Relaxed crystal structures

Sc4GeTe3 (C2/m), relaxed in r2SCAN:
{"group": "C2/m", "cell": {"a": 13.695, "b": 4.069, "c": 7.138, "beta": 100.38}, "sites": [["Sc", "4i", 0.1167, 0, 0.3407], ["Sc", "4i", 0.6097, 0, 0.8964], ["Ge", "2a", 0, 0, 0], ["Te", "2d", 0, 0.5, 0.5], ["Te", "4i", 0.2421, 0, 0.7452]]}
